Relaxed surfaces of Fe2NiPt (P4/mmm)

Miller indices refer to the conventional cell with roughly a = 3.7 Å, c = 3.6 Å. A slab's termination, or an adsorbate's site, needn't be the most stable one. Unless it was free, the lattice is the bulk crystal's, which may come from another functional.

A (111) slab (10 Fe, 5 Ni and 5 Pt atoms, net moment 36.1 μB), relaxed in r2SCAN:
20
Lattice="5.2158 0 0 2.6079 4.531 0 0 0 22.7504" pbc="T T F"
Fe 1.339 0.875 7.102
Fe 3.877 0.875 7.102
Pt 2.608 3.15 7.135
Ni 5.216 3.166 7.214
Ni 2.608 1.471 9.196
Pt 5.216 1.474 9.223
Fe 3.91 3.739 9.279
Fe 6.521 3.739 9.279
Pt 2.608 0.028 11.375
Ni 5.216 0.028 11.375
Fe 3.912 2.293 11.375
Fe 6.52 2.293 11.375
Fe 1.303 0.848 13.471
Fe 3.913 0.848 13.471
Pt 2.608 3.113 13.527
Ni 5.216 3.116 13.554
Ni 2.608 1.421 15.536
Pt 5.216 1.437 15.616
Fe 3.947 3.712 15.648
Fe 6.485 3.712 15.648

A (101) slab (8 Fe, 4 Ni and 4 Pt atoms, net moment 29.2 μB), relaxed in r2SCAN with the first 8 atoms held:
16
Lattice="3.6881 0 0 0 5.2279 0 0 0 23.3687" pbc="T T F"
Pt 1.844 1.325 9.724
Fe 1.844 3.939 9.724
Ni 0 0.024 11.031
Fe 0 2.638 11.031
Fe 1.844 1.337 12.338
Pt 1.844 3.951 12.338
Fe 0 0.036 13.645
Ni 0 2.65 13.645
Fe 1.844 1.364 7.194
Pt 1.844 3.964 7.177
Ni 0 2.571 8.329
Fe 0 5.202 8.413
Fe 1.844 3.992 14.942
Pt 1.844 1.38 15.04
Ni 0 5.146 16.042
Fe 0 2.703 16.101

A (212) slab (36 Fe, 18 Ni and 18 Pt atoms, net moment 131.4 μB), relaxed in r2SCAN:
72
Lattice="5.2279 0 0 0.0242 15.6513 0 0 0 25.3071" pbc="T T F"
Fe 0.048 1.022 7.27
Ni 2.825 1.047 7.374
Fe 4.047 3.171 7.726
Pt 1.407 3.142 7.768
Fe 1.452 10.868 7.817
Pt 4.034 10.898 7.819
Fe 2.707 5.279 8.345
Ni 2.662 13.021 8.405
Fe 5.204 13.071 8.403
Ni 0.147 5.275 8.473
Pt 1.325 15.166 8.843
Fe 3.934 15.186 8.948
Fe 1.375 7.41 8.958
Pt 3.977 7.404 8.965
Ni 2.594 9.531 9.509
Ni 0.012 1.735 9.551
Fe 2.607 1.73 9.621
Fe 5.228 9.553 9.59
Fe 1.298 3.902 10.225
Pt 3.916 3.906 10.18
Pt 1.307 11.72 10.195
Fe 3.914 11.711 10.23
Ni 2.599 6.087 10.756
Fe 5.207 6.088 10.838
Ni 0.027 13.908 10.778
Fe 2.636 13.91 10.802
Fe 1.325 0.41 11.389
Pt 3.951 0.433 11.413
Pt 1.325 8.265 11.418
Fe 3.928 8.272 11.427
Fe 0.026 2.608 12.049
Ni 2.645 2.607 12.035
Fe 2.648 10.434 12.04
Ni 0.043 10.44 12.058
Pt 1.349 4.794 12.654
Fe 3.963 4.794 12.654
Fe 1.362 12.62 12.654
Pt 3.975 12.62 12.654
Ni 2.681 14.8 13.249
Ni 0.054 6.981 13.272
Fe 2.673 6.98 13.258
Fe 0.075 14.805 13.267
Pt 1.374 1.323 13.889
Fe 3.999 1.316 13.88
Fe 1.373 9.178 13.918
Pt 3.976 9.155 13.894
Fe 2.719 3.5 14.469
Fe 0.087 11.33 14.505
Ni 2.696 11.331 14.529
Ni 0.1 3.501 14.551
Fe 1.401 5.686 15.082
Pt 4.011 5.682 15.128
Pt 1.416 13.519 15.112
Fe 4.037 13.528 15.077
Fe 2.699 0.035 15.717
Fe 0.092 7.858 15.686
Ni 0.104 0.057 15.798
Ni 2.687 7.853 15.756
Fe 1.324 2.178 16.349
Pt 3.95 2.184 16.342
Fe 4.017 10.053 16.359
Pt 1.398 10.073 16.464
Ni 2.551 4.313 16.834
Ni 0.061 12.218 16.902
Fe 2.747 12.169 16.904
Fe 5.22 4.309 16.962
Pt 1.291 6.446 17.539
Pt 3.917 14.341 17.488
Fe 1.271 14.372 17.49
Fe 3.88 6.417 17.581
Ni 5.102 8.541 17.933
Fe 2.651 8.566 18.037

A (221) slab (36 Fe, 18 Ni and 18 Pt atoms, net moment 131.3 μB), relaxed in r2SCAN:
72
Lattice="5.2158 0 0 0 15.712 0 0 0 25.29" pbc="T T F"
Fe 1.353 1.231 7.297
Fe 3.863 1.231 7.297
Pt 0 14.798 7.742
Ni 0 6.952 7.81
Pt 2.608 6.971 7.76
Ni 2.608 14.833 7.804
Fe 1.333 4.841 8.45
Fe 3.883 4.841 8.45
Fe 1.28 12.672 8.413
Fe 3.936 12.672 8.413
Pt 0 2.691 8.868
Ni 2.608 2.69 8.888
Pt 2.608 10.522 8.943
Ni 0 10.562 9
Fe 1.294 8.368 9.46
Fe 3.922 8.368 9.46
Fe 1.299 0.442 9.555
Fe 3.916 0.442 9.555
Pt 0 6.214 10.235
Ni 2.608 6.234 10.217
Ni 0 13.966 10.2
Pt 2.608 13.98 10.226
Fe 1.301 3.975 10.77
Fe 3.915 3.975 10.77
Fe 1.306 11.775 10.808
Fe 3.909 11.775 10.808
Ni 0 1.764 11.37
Pt 2.608 1.763 11.374
Ni 2.608 9.53 11.383
Pt 0 9.556 11.398
Fe 1.299 7.433 12.116
Fe 3.917 7.433 12.116
Fe 1.303 15.313 12.068
Fe 3.913 15.313 12.068
Ni 0 5.259 12.645
Pt 2.608 5.259 12.645
Pt 0 13.115 12.645
Ni 2.608 13.115 12.645
Fe 1.299 3.085 13.174
Fe 3.917 3.085 13.174
Fe 1.303 10.917 13.222
Fe 3.913 10.917 13.222
Pt 0 0.962 13.892
Ni 2.608 0.988 13.907
Ni 0 8.754 13.92
Pt 2.608 8.755 13.916
Fe 1.301 6.543 14.52
Fe 3.915 6.543 14.52
Fe 1.306 14.455 14.482
Fe 3.909 14.455 14.482
Pt 0 4.304 15.055
Ni 2.608 4.283 15.073
Pt 2.608 12.25 15.064
Ni 0 12.264 15.09
Fe 1.299 10.076 15.735
Fe 3.916 10.076 15.735
Fe 1.294 2.15 15.83
Fe 3.922 2.15 15.83
Ni 0 15.668 16.29
Pt 2.608 15.708 16.347
Pt 0 7.827 16.422
Ni 2.608 7.828 16.402
Fe 1.333 5.676 16.84
Fe 3.883 5.676 16.84
Fe 1.28 13.558 16.877
Fe 3.936 13.558 16.877
Pt 2.608 3.547 17.53
Ni 0 3.566 17.48
Pt 0 11.432 17.548
Ni 2.608 11.397 17.486
Fe 1.353 9.287 17.993
Fe 3.863 9.287 17.993
